Relaxed surfaces of Sr2Cu2CoO2S2 (I4/mmm)

Miller indices refer to the conventional cell with roughly a = 4.0 Å, c = 17.7 Å. A slab's termination, or an adsorbate's site, needn't be the most stable one. Unless it was free, the lattice is the bulk crystal's, which may come from another functional.

A (103) slab (8 Co, 16 Cu, 16 O, 16 S and 16 Sr atoms), relaxed in r2SCAN with the first 28 atoms held:
72
Lattice="7.8809 0 0 1.864 10.8472 0 0 0 27.8786" pbc="T T F"
Sr 3.94 6.219 11.74
Sr 7.881 6.219 11.74
Cu 3.976 2.741 11.83
Cu 7.916 2.741 11.83
S 2.006 3.9 12.583
S 5.946 3.9 12.583
S 4.011 0.508 12.728
S 7.952 0.508 12.728
O 1.97 7.628 12.656
O 5.911 7.628 12.656
Cu 2.041 1.667 13.482
Cu 5.981 1.667 13.482
Sr 3.94 9.037 13.571
Sr 7.881 9.037 13.571
Co 2.006 6.554 14.308
O 3.976 6.554 14.308
Co 5.946 6.554 14.308
O 7.916 6.554 14.308
Sr 4.011 4.072 15.044
Sr 7.952 4.072 15.044
Cu 0.106 0.594 15.133
Cu 4.047 0.594 15.133
S 2.076 1.753 15.887
S 6.017 1.753 15.887
O 2.041 5.481 15.959
O 5.981 5.481 15.959
S 2.006 9.209 16.032
S 5.946 9.209 16.032
O 2.005 0.052 7.773
O 5.945 0.052 7.773
Co 3.973 0.332 7.95
Co 7.913 0.332 7.95
Sr 3.861 8.49 8.494
Sr 7.801 8.49 8.494
Cu 3.923 4.849 8.986
Cu 7.863 4.849 8.986
S 1.949 6.038 9.131
S 5.889 6.038 9.131
O 1.898 9.758 9.343
O 5.839 9.758 9.343
S 3.954 2.551 9.372
S 7.895 2.551 9.372
Cu 1.971 3.64 10.146
Cu 5.912 3.64 10.146
Sr 1.999 0.402 10.329
Sr 5.939 0.402 10.329
Co 1.934 8.705 11.011
O 3.906 8.706 10.996
Co 5.874 8.705 11.011
O 7.846 8.706 10.996
Sr 4.009 6.925 16.823
Sr 7.949 6.925 16.823
Cu 4.002 10.417 16.841
Cu 7.943 10.417 16.841
Co 2.071 4.396 17.628
O 4.042 4.42 17.618
Co 6.011 4.396 17.628
O 7.983 4.42 17.618
Sr 4.119 1.924 18.441
Sr 8.06 1.924 18.441
Cu 2.062 9.515 18.388
Cu 6.003 9.515 18.388
S 4.021 10.583 19.206
S 7.962 10.583 19.206
O 2.105 3.49 19.399
O 6.046 3.49 19.399
S 2.088 7.16 19.5
S 6.028 7.16 19.5
Cu 4.054 8.342 19.591
Cu 7.994 8.342 19.591
Sr 4.09 4.922 19.985
Sr 8.031 4.922 19.985

A (105) slab (8 Co, 16 Cu, 16 O, 16 S and 16 Sr atoms), relaxed in r2SCAN with the first 30 atoms held:
72
Lattice="7.8809 0 0 -2.1473 13.4071 0 0 0 26.0918" pbc="T T F"
S 1.864 12.66 11.362
S 5.804 12.66 11.362
Sr -0.071 10.206 11.607
Sr 3.87 10.206 11.607
O -0.035 7.618 11.709
Co 1.935 7.618 11.709
O 3.905 7.618 11.709
Co 5.875 7.618 11.709
Sr 0 5.031 11.811
Sr 3.94 5.031 11.811
S 2.006 2.576 12.057
S 5.946 2.576 12.057
Cu 2.041 0.191 12.378
Cu 5.981 0.191 12.378
O 1.97 6.171 13.046
O 5.911 6.171 13.046
Cu 1.899 12.151 13.714
Cu 5.84 12.151 13.714
S 1.935 9.766 14.035
S 5.875 9.766 14.035
Sr 0 7.311 14.28
Sr 3.94 7.311 14.28
O 0.035 4.724 14.382
Co 2.006 4.724 14.382
O 3.976 4.724 14.382
Co 5.946 4.724 14.382
Sr 0.071 2.137 14.484
Sr 4.011 2.137 14.484
S -0.071 13.089 14.73
S 3.87 13.089 14.73
O 5.804 12.036 7.979
S 3.963 2.027 8.648
S 0.019 2.116 8.682
Cu 3.965 4.318 8.84
Cu -0.053 4.382 8.857
Co 5.81 10.506 8.874
Sr -0.224 13.1 8.887
Sr 3.922 13.065 8.877
Co 1.883 10.343 8.984
O 3.672 10.518 9.024
O 0.121 10.552 8.984
S 1.964 5.484 9.229
Sr -0.052 7.875 9.174
Sr 3.883 7.865 9.2
S 5.878 5.554 9.32
Cu 5.909 2.813 9.687
Cu 1.992 2.914 9.666
O 5.867 9.101 10.191
O 1.903 8.971 10.363
Cu 0.031 1.609 10.997
Cu 3.959 1.602 10.979
Cu -0.031 10.734 15.095
Cu 3.921 10.74 15.112
O 5.978 3.372 15.729
O 2.014 3.241 15.901
Cu 5.889 9.428 16.426
Cu 1.972 9.529 16.405
S 2.002 6.788 16.772
Sr 0.052 4.468 16.918
Sr 3.997 4.477 16.892
S 5.917 6.859 16.863
O -0.121 1.79 17.108
O 4.209 1.824 17.068
Co 5.998 1.999 17.107
Co 2.071 1.836 17.218
Cu 0.053 7.961 17.235
Sr -1.923 12.649 17.204
Sr 1.811 12.685 17.215
Cu 3.916 8.025 17.252
S -0.019 10.226 17.41
S 3.918 10.316 17.444
O 2.076 0.306 18.112

A (116) slab (6 Co, 12 Cu, 12 O, 12 S and 12 Sr atoms), relaxed in r2SCAN:
54
Lattice="5.5223 0 0 0 12.4043 0 0 0 27.7689" pbc="T T F"
O 4.602 11.326 7.866
Sr 5.311 9.191 8.052
S 2.556 8.28 8.549
Co 5.491 0.229 8.651
S 2.694 4.427 8.801
Cu 1.434 6.317 9.15
Cu 3.85 6.447 9.202
Sr 5.45 3.303 9.539
O 1.346 1.021 9.559
Sr 2.842 11.475 9.625
O 4.183 1.095 9.785
Co 2.716 2.185 10.429
S 5.437 6.286 10.749
Cu 1.746 8.414 10.745
S 0.04 10.125 10.907
Cu 4.299 8.248 11.173
O 1.325 2.928 11.696
O 4.108 2.984 11.743
Sr 0 0.768 11.829
Sr 2.715 5.098 11.786
Co 5.484 3.883 12.777
S 2.724 8.086 12.841
Cu 1.405 10.081 12.863
S 2.775 12.021 12.853
Cu 4.2 10.122 12.96
Sr 2.744 2.562 13.82
O 1.342 4.757 13.868
O 4.104 4.8 13.899
Sr 5.505 6.995 13.947
Cu 1.438 11.839 14.807
S 5.485 1.47 14.926
S 0.014 9.94 14.914
Cu 4.166 11.88 14.904
Co 2.723 5.673 14.989
Sr 2.761 8.789 15.938
Sr 5.476 4.459 15.981
O 1.347 6.573 16.024
O 4.086 6.629 16.071
Cu 1.538 1.309 16.594
S 2.801 11.836 16.86
Cu 4.507 1.143 17.021
S 2.676 3.271 17.018
Co 5.477 7.372 17.338
O 1.422 8.462 17.982
Sr 0.081 10.486 18.141
Sr 2.689 6.254 18.228
O 4.107 8.536 18.208
Cu 1.09 3.111 18.565
Cu 4.195 3.24 18.616
S 5.455 5.13 18.966
Co 2.73 9.328 19.115
S 5.317 1.278 19.218
Sr 2.55 0.366 19.715
O 1.841 10.636 19.901

A (318) slab (10 Co, 20 Cu, 20 O, 20 S and 20 Sr atoms), relaxed in r2SCAN with the first 36 atoms held:
90
Lattice="11.0062 0 0 -4.1055 11.6936 0 0 0 26.0855" pbc="T T F"
Sr 1.922 3.187 10.992
S 6.645 6.197 11.135
Cu 9.506 2.614 11.254
O 2.977 5.537 11.254
Cu 7.454 8.461 11.254
O 0.924 11.384 11.254
S -0.691 4.878 11.372
Sr 4.032 7.888 11.516
Co 1.258 9.522 11.802
Sr -1.516 11.155 12.089
S 7.312 2.472 12.232
O 3.644 1.812 12.351
Cu 8.121 4.735 12.351
O 1.591 7.659 12.351
Cu 6.068 10.582 12.351
S -0.024 1.152 12.469
Sr 4.699 4.162 12.613
Co 1.925 5.796 12.9
Sr -0.849 7.43 13.186
S 3.874 10.44 13.33
Cu 8.788 1.01 13.448
O 2.259 3.934 13.448
Cu 6.736 6.857 13.448
O 0.206 9.78 13.448
S 7.544 9.121 13.567
Sr 5.367 0.437 13.71
Co 2.592 2.071 13.997
Sr -0.182 3.705 14.283
S 4.541 6.715 14.427
O 2.926 0.208 14.545
Cu 7.403 3.132 14.545
O 0.873 6.055 14.545
Cu 5.35 8.978 14.545
S 8.212 5.395 14.664
Sr 1.928 8.405 14.807
Co -0.846 10.039 15.094
S 8.662 5.764 7.742
O 2.665 10.29 7.75
Sr 3.908 2.73 7.77
O 5.16 4.778 8.035
Sr 5.925 6.982 8.117
S 1.532 4.348 8.232
Co 3.067 8.769 8.446
Cu 0.605 2.241 8.455
Cu -0.794 4.298 8.514
Cu -1.835 7.626 8.644
Sr 0.535 10.704 8.763
S 2.033 0.55 8.941
O 5.621 1.313 8.928
S 9.402 2.043 8.971
O 3.708 7.163 9.038
Sr 6.79 3.519 9.27
Co 3.831 5.18 9.423
Cu -2.911 10.205 9.422
Sr 3.4 11.558 9.798
Sr 1.221 6.813 9.926
Cu 10.726 0.483 10.122
Cu 8.699 5.767 10.1
S 5.957 9.866 10.05
O 4.304 3.356 10.198
O 2.276 9.22 10.21
S -1.272 8.781 10.33
Co 4.71 1.518 10.66
Sr -3.68 11.689 15.088
S 5.166 2.775 15.641
Cu 4.117 11.037 15.581
O 1.607 2.283 15.667
Cu 6.117 5.777 15.688
O -0.472 8.273 15.659
S 9.039 1.795 15.93
Sr 2.534 4.71 15.87
Co -0.079 6.339 16.288
Cu 6.861 1.342 16.383
Sr 8.042 7.979 16.446
O 0.099 4.341 16.748
S 1.91 10.96 16.825
Sr 3.221 0.835 16.978
S 5.662 9.828 16.974
O -1.944 10.263 17.038
Co 0.333 2.471 17.112
Cu 5.601 4.055 17.269
Cu 3.503 9.241 17.367
Sr 8.888 4.539 17.617
S 2.356 7.285 17.641
Cu 4.426 6.727 17.693
O -1.312 6.754 17.725
Co -3.625 10.955 17.852
O 0.95 0.996 18.047
Sr -0.084 8.783 18.034
S 6.32 5.85 18.168

A (316) slab (10 Co, 20 Cu, 20 O, 20 S and 20 Sr atoms), relaxed in r2SCAN with the first 36 atoms held:
90
Lattice="11.0062 0 0 5.3632 11.1849 0 0 0 26.4101" pbc="T T F"
S 5.285 8.519 11.141
S 1.489 0.951 11.242
Cu 10.301 1.939 11.192
Cu 7.48 7.531 11.192
Co 11.572 10.327 11.192
Sr 6.88 2.307 11.703
O 4.439 3.171 11.765
Sr 1.999 4.034 11.828
O 12.624 8.763 11.765
Cu 9.583 4.403 12.339
S 7.389 5.391 12.288
Co 13.676 7.199 12.339
Cu 6.762 9.995 12.339
S 8.956 9.008 12.389
O 6.543 0.042 12.912
O 3.721 5.635 12.912
Sr 14.346 10.364 12.85
Sr 4.102 0.906 12.975
S 9.492 2.262 13.435
Cu 0.68 1.274 13.486
Co 4.773 4.071 13.486
S 11.059 5.879 13.536
Cu 8.865 6.867 13.486
Sr 5.443 7.235 13.997
O 5.825 2.506 14.06
O 14.009 8.099 14.06
Sr 11.569 8.962 14.122
Co 6.876 0.942 14.633
Cu 10.969 3.738 14.633
Cu 8.147 9.331 14.633
S 5.953 10.319 14.583
S 2.157 2.751 14.684
Sr 7.547 4.107 15.144
O 5.106 4.971 15.207
O 13.291 10.563 15.207
Sr 13.672 5.834 15.269
S 6.063 10.764 7.608
Cu 5.192 8.809 7.694
S 4.439 6.775 7.753
O 12.14 6.869 8.114
Cu 6.574 6.789 8.235
Co 10.746 7.945 8.224
Sr 6.008 0.762 8.264
Sr 1.579 2.319 8.346
Cu 9.86 0.218 8.45
O 3.687 1.265 8.417
Co 13.333 5.614 8.834
S 6.68 3.53 8.905
S 8.571 7.331 8.901
O 11.113 9.557 9.059
Cu 8.759 2.682 9.329
O 2.957 3.928 9.429
Cu 8.185 5.155 9.365
Sr 13.601 8.562 9.422
Sr 8.726 10.344 9.549
Co 4.168 2.38 9.938
S 8.476 0.425 10.038
Cu 5.738 10.401 10.016
S 10.418 4.032 10.065
Sr 4.857 5.41 10.538
O 5.143 0.67 10.629
O 13.27 6.319 10.654
Sr 10.862 6.961 10.859
Cu 10.116 6.01 15.671
Cu 1.442 0.952 15.824
S 8.058 7.185 15.767
Co 14.303 9.008 15.799
S 9.811 10.59 15.872
O 7.121 1.857 16.317
O 4.316 7.412 16.321
Sr 4.682 2.784 16.388
Sr 9.488 1.044 16.839
Cu 9.732 8.395 16.751
S 10.194 4.083 16.925
Co 5.334 5.807 17.088
Sr 5.983 9.108 17.336
Cu 3.08 0.018 17.361
Cu 12.338 3.074 17.458
O 6.609 4.299 17.563
O 14.576 9.756 17.583
Cu 11.761 5.569 17.739
Sr 12.237 10.637 17.697
S 2.915 4.695 17.997
S 1.301 0.879 18.148
Co 7.212 2.66 18.136
S 11.297 7.711 18.142
Sr 8.05 5.931 18.511
O 5.917 7.028 18.541
Sr 14.413 7.484 18.637
O 7.942 1.261 18.828

A (001) slab (4 Co, 8 Cu, 8 O, 8 S and 8 Sr atoms), relaxed in r2SCAN:
36
Lattice="5.6225 0 0 0 5.5223 0 0 0 33.5921" pbc="T T F"
Cu 1.404 1.379 8.266
Cu 4.219 1.379 8.266
S 0 2.89 8.83
S 2.811 5.393 8.827
Sr 2.811 2.808 10.567
Sr 0 5.477 10.568
Co 2.811 0.01 12.241
O 1.406 1.38 12.245
O 4.217 1.38 12.245
Co 0 2.751 12.239
O 1.406 4.142 12.247
O 4.217 4.142 12.247
Sr 2.811 2.762 13.928
Sr 0 5.522 13.928
S 2.811 0 15.414
S 0 2.761 15.413
Cu 1.405 1.381 16.795
Cu 4.217 1.381 16.795
Cu 1.406 4.142 16.797
Cu 4.217 4.142 16.797
S 0 0 18.179
S 2.811 2.761 18.179
Sr 2.811 0.001 19.664
Sr 0 2.76 19.665
O 1.405 1.38 21.345
O 4.217 1.38 21.345
O 1.405 4.142 21.347
O 4.217 4.142 21.347
Co 2.811 2.771 21.353
Co 0 5.512 21.351
Sr 2.811 0.045 23.024
Sr 0 2.715 23.025
S 0 0.129 24.765
S 2.811 2.632 24.762
Cu 1.407 4.143 25.326
Cu 4.215 4.143 25.326

A (101) slab (6 Co, 12 Cu, 12 O, 12 S and 12 Sr atoms), relaxed in r2SCAN with the first 18 atoms held:
54
Lattice="7.8809 0 0 -2.0056 9.3069 0 0 0 26.2816" pbc="T T F"
S 0.071 2.26 11.551
S 4.011 2.26 11.551
Cu 2.041 3.611 11.843
Cu 5.981 3.611 11.843
Sr 0.071 6.414 12.45
Sr 4.011 6.414 12.45
O 2.041 8.056 12.806
O 5.981 8.056 12.806
Sr 2.076 0.391 13.161
Sr 6.017 0.391 13.161
Cu 0.106 3.194 13.768
Cu 4.047 3.194 13.768
S 2.076 4.545 14.061
S 6.017 4.545 14.061
O 0.106 7.639 14.731
Co 2.076 7.639 14.731
O 4.047 7.639 14.731
Co 6.017 7.639 14.731
S 0.117 3.432 7.757
S 4.057 3.432 7.757
Cu 2.093 4.234 8.439
Cu 6.033 4.234 8.439
Sr 0.071 7.183 8.687
Sr 4.012 7.183 8.687
O 2.041 8.77 8.763
O 5.981 8.77 8.763
Sr 2.075 1.169 9.152
Sr 6.015 1.169 9.152
Cu 0.123 3.905 10.021
Cu 4.063 3.905 10.021
S 2.038 5.598 10.331
S 5.978 5.598 10.331
Co 2.04 8.405 10.808
Co 5.98 8.405 10.808
O 0.071 8.521 10.804
O 4.011 8.521 10.804
S 0.138 1.348 15.478
S 4.078 1.348 15.478
Cu 2.115 2.815 15.652
Cu 6.055 2.815 15.652
Sr 0.143 5.559 16.227
Sr 4.083 5.559 16.227
O 2.109 7.259 16.669
O 6.049 7.259 16.669
Sr 0.143 8.703 17.099
Sr 4.083 8.703 17.099
Cu 0.146 2.798 17.306
Cu 4.087 2.798 17.306
S 2.115 3.779 17.894
S 6.056 3.779 17.894
Co 2.109 6.294 18.448
Co 6.049 6.294 18.448
O 0.138 6.645 18.513
O 4.079 6.645 18.513
